Relaxed surfaces of Pb3SnTe4 (Pm-3m)

Miller indices refer to the conventional cell with roughly a = 6.5 Å. A slab's termination, or an adsorbate's site, needn't be the most stable one. Unless it was free, the lattice is the bulk crystal's, which may come from another functional.

A (110) slab with O added as an adsorbate (1 O, 6 Pb, 2 Sn and 8 Te atoms), relaxed in r2SCAN+rVV10 with the first 10 atoms held:
17
Lattice="6.4542 0 0 0 9.1276 0 0 0 23.5476" pbc="T T F"
Te 0 6.777 5.97
Pb 3.227 6.857 6.263
Te 3.227 0.068 8.188
Te 3.227 4.565 8.2
Sn 0 4.825 8.169
Pb 0 8.899 8.19
Pb 3.227 6.86 10.328
Te 0 6.785 10.397
Te 0 2.221 10.651
Pb 3.227 2.296 10.719
Te 3.212 4.795 12.836
Te 3.386 0.03 12.996
Sn 6.088 0.716 13.019
Pb 0.261 6.019 13.362
O 0.624 8.194 13.361
Pb 3.128 2.499 14.817
Te 0.03 2.446 15.122

A (110) slab with O added as an adsorbate (1 O, 6 Pb, 2 Sn and 8 Te atoms), relaxed in r2SCAN+rVV10 with the first 10 atoms held:
17
Lattice="6.4542 0 0 0 9.1276 0 0 0 23.5476" pbc="T T F"
Te 0 6.777 5.97
Pb 3.227 6.857 6.263
Te 3.227 0.068 8.188
Te 3.227 4.565 8.2
Sn 0 4.825 8.169
Pb 0 8.899 8.19
Pb 3.227 6.86 10.328
Te 0 6.785 10.397
Te 0 2.221 10.651
Pb 3.227 2.296 10.719
Pb 0.043 4.466 12.794
Te 3.282 4.62 12.859
Sn 5.923 0.503 12.988
Te 3.03 8.985 12.999
O 1.039 8.458 13.06
Pb 3.137 2.311 14.859
Te 0.106 2.345 15.121

A (110) slab with O added as an adsorbate (1 O, 6 Pb, 2 Sn and 8 Te atoms), relaxed in r2SCAN+rVV10 with the first 10 atoms held:
17
Lattice="6.4542 0 0 0 9.1276 0 0 0 23.5476" pbc="T T F"
Te 0 6.777 5.97
Pb 3.227 6.857 6.263
Te 3.227 0.068 8.188
Te 3.227 4.565 8.2
Sn 0 4.825 8.169
Pb 0 8.899 8.19
Pb 3.227 6.86 10.328
Te 0 6.785 10.397
Te 0 2.221 10.651
Pb 3.227 2.296 10.719
Pb 6.223 4.402 12.806
Te 3.014 4.63 12.839
Te 3.556 9.073 12.814
Sn 0.184 0.467 13.139
O 2.212 1.022 13.861
Te 5.877 2.386 15.194
Pb 2.758 2.753 15.198

A (110) slab with O added as an adsorbate (1 O, 6 Pb, 2 Sn and 8 Te atoms), relaxed in r2SCAN+rVV10 with the first 10 atoms held:
17
Lattice="6.4542 0 0 0 9.1276 0 0 0 23.5476" pbc="T T F"
Te 0 6.777 5.97
Pb 3.227 6.857 6.263
Te 3.227 0.068 8.188
Te 3.227 4.565 8.2
Sn 0 4.825 8.169
Pb 0 8.899 8.19
Pb 3.227 6.86 10.328
Te 0 6.785 10.397
Te 0 2.221 10.651
Pb 3.227 2.296 10.719
O 2.822 4.233 11.985
Pb 0.519 4.39 12.813
Te 3.457 0.054 12.917
Sn 0.156 0.3 12.921
Te 3.847 4.576 13.653
Te 0.418 2.281 15.108
Pb 3.494 2.004 15.211

A (110) slab with S added as an adsorbate (6 Pb, 1 S, 2 Sn and 8 Te atoms), relaxed in r2SCAN+rVV10 with the first 10 atoms held:
17
Lattice="6.4542 0 0 0 9.1276 0 0 0 23.5476" pbc="T T F"
Te 0 6.777 5.97
Pb 3.227 6.857 6.263
Te 3.227 0.068 8.188
Te 3.227 4.565 8.2
Sn 0 4.825 8.169
Pb 0 8.899 8.19
Pb 3.227 6.86 10.328
Te 0 6.785 10.397
Te 0 2.221 10.651
Pb 3.227 2.296 10.719
Te 3.258 4.692 12.823
Te 3.166 0.039 12.947
Sn 0.451 0.63 13.026
Pb 6.434 5.15 13.051
S 5.977 7.767 13.978
Pb 3.368 2.434 14.833
Te 0.045 2.456 15.105

A (110) slab with S added as an adsorbate (6 Pb, 1 S, 2 Sn and 8 Te atoms), relaxed in r2SCAN+rVV10 with the first 10 atoms held:
17
Lattice="6.4542 0 0 0 9.1276 0 0 0 23.5476" pbc="T T F"
Te 0 6.777 5.97
Pb 3.227 6.857 6.263
Te 3.227 0.068 8.188
Te 3.227 4.565 8.2
Sn 0 4.825 8.169
Pb 0 8.899 8.19
Pb 3.227 6.86 10.328
Te 0 6.785 10.397
Te 0 2.221 10.651
Pb 3.227 2.296 10.719
Sn 6.452 0.083 12.724
Pb 6.289 4.519 12.809
Te 3.06 4.619 12.846
Te 3.497 9.108 12.872
Pb 3.084 2.306 14.876
S 0.477 1.274 14.993
Te 6.159 3.469 15.731

A (110) slab with S added as an adsorbate (6 Pb, 1 S, 2 Sn and 8 Te atoms), relaxed in r2SCAN+rVV10 with the first 10 atoms held:
17
Lattice="6.4542 0 0 0 9.1276 0 0 0 23.5476" pbc="T T F"
Te 0 6.777 5.97
Pb 3.227 6.857 6.263
Te 3.227 0.068 8.188
Te 3.227 4.565 8.2
Sn 0 4.825 8.169
Pb 0 8.899 8.19
Pb 3.227 6.86 10.328
Te 0 6.785 10.397
Te 0 2.221 10.651
Pb 3.227 2.296 10.719
Sn 6.441 0.113 12.721
Pb 6.35 4.532 12.848
Te 3.45 9.087 12.843
Te 3.099 4.612 12.861
Pb 3.464 2.331 14.85
Te 0.412 1.549 15.327
S 6.002 3.802 15.487

A (110) slab with S added as an adsorbate (6 Pb, 1 S, 2 Sn and 8 Te atoms), relaxed in r2SCAN+rVV10 with the first 10 atoms held:
17
Lattice="6.4542 0 0 0 9.1276 0 0 0 23.5476" pbc="T T F"
Te 0 6.777 5.97
Pb 3.227 6.857 6.263
Te 3.227 0.068 8.188
Te 3.227 4.565 8.2
Sn 0 4.825 8.169
Pb 0 8.899 8.19
Pb 3.227 6.86 10.328
Te 0 6.785 10.397
Te 0 2.221 10.651
Pb 3.227 2.296 10.719
Sn 0.011 0.032 12.749
Pb 6.284 4.478 12.772
Te 3.039 4.669 12.824
Te 3.492 0.017 12.893
Pb 2.985 2.324 14.839
S 0.413 0.946 15.138
Te 5.994 3.154 15.601

A (110) slab with S added as an adsorbate (6 Pb, 1 S, 2 Sn and 8 Te atoms), relaxed in r2SCAN+rVV10 with the first 10 atoms held:
17
Lattice="6.4542 0 0 0 9.1276 0 0 0 23.5476" pbc="T T F"
Te 0 6.777 5.97
Pb 3.227 6.857 6.263
Te 3.227 0.068 8.188
Te 3.227 4.565 8.2
Sn 0 4.825 8.169
Pb 0 8.899 8.19
Pb 3.227 6.86 10.328
Te 0 6.785 10.397
Te 0 2.221 10.651
Pb 3.227 2.296 10.719
Te 3.294 0 12.807
Sn 6.37 0.171 12.803
Te 3.691 4.722 12.863
Pb 0.426 4.375 13.139
Pb 3.233 2.359 14.957
S 2.596 5.201 14.962
Te 0.095 2.103 15.087

A (110) slab (6 Pb, 2 Sn and 8 Te atoms), relaxed in r2SCAN+rVV10 with the first 10 atoms held:
16
Lattice="6.4542 0 0 0 9.1276 0 0 0 23.5476" pbc="T T F"
Te 0 6.777 5.97
Pb 3.227 6.857 6.263
Te 3.227 0.068 8.188
Te 3.227 4.565 8.2
Sn 0 4.825 8.169
Pb 0 8.899 8.19
Pb 3.227 6.86 10.328
Te 0 6.785 10.397
Te 0 2.221 10.651
Pb 3.227 2.296 10.719
Sn 6.43 0.236 12.874
Pb 6.446 4.353 12.865
Te 3.223 4.618 12.873
Te 3.227 9.103 12.861
Pb 3.211 2.278 14.82
Te 6.449 2.212 15.089

A (110) slab with O added as an adsorbate (1 O, 6 Pb, 2 Sn and 8 Te atoms), relaxed in RPBE with the first 10 atoms held:
17
Lattice="6.6158 0 0 0 9.3561 0 0 0 23.7761" pbc="T T F"
Te 0 6.956 5.916
Pb 3.308 7.026 6.24
Te 3.308 0.035 8.203
Te 3.308 4.705 8.213
Sn 0 5.008 8.194
Pb 0 9.058 8.207
Pb 3.308 7.027 10.334
Te 0 6.963 10.483
Te 0 2.285 10.793
Pb 3.308 2.349 10.943
Sn 0.053 0.103 12.898
Pb 6.413 4.559 12.992
Te 3.094 4.74 13.038
Te 3.634 0.071 13.142
O 5.909 3.303 14.883
Pb 3.584 2.493 15.103
Te 0.374 1.695 15.431

A (100) slab with PbSnTe2 beyond the crystal's formula (7 Pb, 3 Sn and 10 Te atoms), relaxed in r2SCAN+rVV10:
20
Lattice="6.4542 0 0 0 6.4542 0 0 0 27.3284" pbc="T T F"
Te 3.227 0 7.224
Te 0 3.227 7.224
Pb 3.227 3.227 7.371
Sn 0 0 7.464
Pb 3.227 0 10.337
Pb 0 3.227 10.337
Te 0 0 10.448
Te 3.227 3.227 10.429
Sn 0 0 13.664
Te 3.227 0 13.664
Te 0 3.227 13.664
Pb 3.227 3.227 13.664
Te 0 0 16.881
Te 3.227 3.227 16.899
Pb 3.227 0 16.991
Pb 0 3.227 16.991
Sn 0 0 19.864
Pb 3.227 3.227 19.958
Te 3.227 0 20.104
Te 0 3.227 20.104

A (100) slab with Pb2Te2 beyond the crystal's formula (8 Pb, 2 Sn and 10 Te atoms), relaxed in r2SCAN+rVV10:
20
Lattice="6.4542 0 0 0 6.4542 0 0 0 27.3284" pbc="T T F"
Te 3.227 3.227 7.178
Te 0 0 7.336
Pb 3.227 0 7.382
Pb 0 3.227 7.382
Pb 3.227 3.227 10.324
Sn 0 0 10.366
Te 3.227 0 10.427
Te 0 3.227 10.427
Te 0 0 13.664
Pb 3.227 0 13.664
Pb 0 3.227 13.664
Te 3.227 3.227 13.664
Te 3.227 0 16.901
Te 0 3.227 16.901
Sn 0 0 16.962
Pb 3.227 3.227 17.004
Pb 3.227 0 19.946
Pb 0 3.227 19.946
Te 0 0 19.992
Te 3.227 3.227 20.151

A (100) slab (12 Pb, 4 Sn and 16 Te atoms), relaxed in r2SCAN+rVV10:
32
Lattice="6.4542 0 0 0 12.9084 0 0 0 27.3284" pbc="T T F"
Te 3.227 0.121 7.255
Te 0 3.073 7.27
Sn 0 0.214 7.501
Pb 3.227 3.051 7.462
Te 3.227 9.657 10.303
Pb 0 3.296 10.351
Pb 3.227 12.854 10.357
Te 0 0.009 10.502
Te 3.227 3.233 10.53
Te 0 6.447 10.519
Pb 0 9.627 10.535
Pb 3.227 6.461 10.586
Pb 3.227 9.759 13.426
Te 0 9.692 13.574
Sn 0 0 13.664
Te 3.227 0 13.664
Sn 0 6.454 13.664
Te 3.227 6.454 13.664
Te 0 3.216 13.755
Pb 3.227 3.149 13.903
Pb 3.227 6.447 16.742
Pb 0 3.282 16.793
Te 0 6.461 16.81
Te 3.227 9.675 16.799
Te 0 12.899 16.827
Pb 3.227 0.054 16.971
Te 3.227 3.251 17.025
Pb 0 9.612 16.977
Sn 0 12.694 19.828
Pb 3.227 9.858 19.866
Te 0 9.835 20.059
Te 3.227 12.788 20.073

A (100) slab (12 Pb, 4 Sn and 16 Te atoms), relaxed in r2SCAN+rVV10:
32
Lattice="6.4542 0 0 0 12.9084 0 0 0 27.3284" pbc="T T F"
Te 3.227 3.211 7.229
Te 0 0.038 7.356
Pb 3.227 0.25 7.4
Pb 0 2.999 7.465
Pb 3.227 3.332 10.306
Te 0 9.61 10.349
Te 3.227 0 10.446
Sn 0 0.054 10.387
Te 3.227 6.463 10.45
Te 0 3.18 10.518
Sn 0 6.593 10.637
Pb 3.227 9.642 10.552
Pb 0 9.769 13.471
Te 3.227 9.691 13.587
Te 0 0 13.664
Pb 3.227 0 13.664
Te 3.227 3.217 13.741
Te 0 6.454 13.664
Pb 3.227 6.454 13.664
Pb 0 3.139 13.857
Sn 0 6.315 16.692
Pb 3.227 3.266 16.777
Te 0 9.728 16.81
Te 3.227 0 16.883
Te 3.227 6.445 16.878
Sn 0 12.855 16.942
Te 0 3.298 16.98
Pb 3.227 9.577 17.023
Pb 0 9.909 19.863
Pb 3.227 12.659 19.928
Te 0 12.871 19.972
Te 3.227 9.697 20.099

A (100) slab with Sn2Te6 beyond the crystal's formula (12 Pb, 6 Sn and 22 Te atoms), relaxed in r2SCAN+rVV10:
40
Lattice="6.4542 0 0 0 12.9084 0 0 0 33.7827" pbc="T T F"
Te 3.227 3.227 10.042
Te 3.227 0.159 10.376
Te 0 3.227 10.413
Te 3.227 6.295 10.376
Te 0 9.681 10.382
Pb 3.227 9.681 10.495
Sn 0 6.474 10.672
Sn 0 12.888 10.672
Te 3.227 9.681 13.503
Pb 3.227 0.07 13.569
Pb 0 3.227 13.584
Pb 3.227 6.384 13.569
Pb 0 9.681 13.581
Te 0 6.456 13.652
Te 0 12.907 13.652
Te 3.227 3.227 13.784
Pb 3.227 3.227 16.829
Te 0 9.681 16.839
Sn 0 0 16.891
Te 3.227 0 16.891
Te 0 3.227 16.944
Sn 0 6.454 16.891
Te 3.227 6.454 16.891
Pb 3.227 9.681 16.953
Te 3.227 9.681 19.999
Te 0 0.002 20.131
Te 0 6.453 20.131
Pb 0 3.227 20.201
Pb 3.227 6.524 20.214
Pb 0 9.681 20.199
Pb 3.227 12.838 20.214
Te 3.227 3.227 20.28
Sn 0 0.02 23.111
Sn 0 6.434 23.111
Pb 3.227 3.227 23.288
Te 0 3.227 23.401
Te 3.227 6.613 23.406
Te 0 9.681 23.37
Te 3.227 12.75 23.406
Te 3.227 9.681 23.741

A (110) slab with N added as an adsorbate (1 N, 6 Pb, 2 Sn and 8 Te atoms), relaxed in RPBE with the first 10 atoms held:
17
Lattice="6.6158 0 0 0 9.3561 0 0 0 23.7761" pbc="T T F"
Te 0 6.956 5.916
Pb 3.308 7.026 6.24
Te 3.308 0.035 8.203
Te 3.308 4.705 8.213
Sn 0 5.008 8.194
Pb 0 9.058 8.207
Pb 3.308 7.027 10.334
Te 0 6.963 10.483
Te 0 2.285 10.793
Pb 3.308 2.349 10.943
Sn 0.099 0.062 12.781
Te 3.042 4.773 12.995
Te 3.708 0.061 13.157
Pb 6.292 4.458 13.166
Pb 3.592 2.562 15.036
N 5.837 3.131 15.008
Te 0.429 1.569 15.376

A (110) slab (6 Pb, 2 Sn and 8 Te atoms), relaxed in RPBE with the first 10 atoms held:
16
Lattice="6.6158 0 0 0 9.3561 0 0 0 23.7761" pbc="T T F"
Te 0 6.956 5.916
Pb 3.308 7.026 6.24
Te 3.308 0.035 8.203
Te 3.308 4.705 8.213
Sn 0 5.008 8.194
Pb 0 9.058 8.207
Pb 3.308 7.027 10.334
Te 0 6.963 10.483
Te 0 2.285 10.793
Pb 3.308 2.349 10.943
Te 3.378 0.012 13.076
Sn 6.513 0.291 13.075
Pb 6.6 4.398 13.073
Te 3.322 4.701 13.088
Pb 3.253 2.339 15.072
Te 0.016 2.276 15.357
